Relaxed structures: Rb2VF2Br4

In Rb2VF2Br4, a fraction x of the Rb atoms was replaced by Cs. Every composition used one cell of 9 atoms with 2 of these sites, and the atoms and the lattice relaxed.

Rb2VF2Br4 (I4/mmm), spin-polarized, relaxed in HSE06 (VASP):
{"group": "I4/mmm", "cell": {"a": 7.658, "c": 9.524}, "sites": [["Br", "8h", 0.2328, 0.2328, 0], ["F", "4e", 0, 0, 0.1848], ["Rb", "4d", 0, 0.5, 0.25], ["V", "2a", 0, 0, 0]]}

Rb2VF2Br4 (I4/mmm), spin-polarized, relaxed in PBEsol (GPAW):
{"group": "I4/mmm", "cell": {"a": 7.48, "c": 9.27}, "sites": [["Br", "8h", 0.2376, 0.2376, 0], ["F", "4e", 0, 0, 0.1913], ["Rb", "4d", 0, 0.5, 0.25], ["V", "2a", 0, 0, 0]]}

CsRbVF2Br4 (I-4m2), spin-polarized, relaxed in PBEsol (GPAW):
{"group": "I-4m2", "cell": {"a": 7.543, "c": 9.659}, "sites": [["Br", "8g", 0.2356, 0.2356, 0], ["Cs", "2c", 0, 0.5, 0.25], ["F", "4e", 0, 0, 0.1839], ["Rb", "2d", 0, 0.5, 0.75], ["V", "2a", 0, 0, 0]]}

CsRbVF2Br4 (I-4m2), spin-polarized, relaxed in r2SCAN (VASP):
{"group": "I-4m2", "cell": {"a": 7.619, "c": 9.787}, "sites": [["Br", "8g", 0.2347, 0.2347, 0], ["Cs", "2c", 0, 0.5, 0.25], ["F", "4e", 0, 0, 0.1814], ["Rb", "2d", 0, 0.5, 0.75], ["V", "2a", 0, 0, 0]]}

Cs2VF2Br4 (I4/mmm), spin-polarized, relaxed in PBEsol (GPAW):
{"group": "I4/mmm", "cell": {"a": 7.592, "c": 9.964}, "sites": [["Br", "8h", 0.2341, 0.2341, 0], ["Cs", "4d", 0, 0.5, 0.25], ["F", "4e", 0, 0, 0.1784], ["V", "2a", 0, 0, 0]]}

Cs2VF2Br4 (I4/mmm), spin-polarized, relaxed in r2SCAN (VASP):
{"group": "I4/mmm", "cell": {"a": 7.664, "c": 10.158}, "sites": [["Br", "8h", 0.2333, 0.2333, 0], ["Cs", "4d", 0, 0.5, 0.25], ["F", "4e", 0, 0, 0.175], ["V", "2a", 0, 0, 0]]}
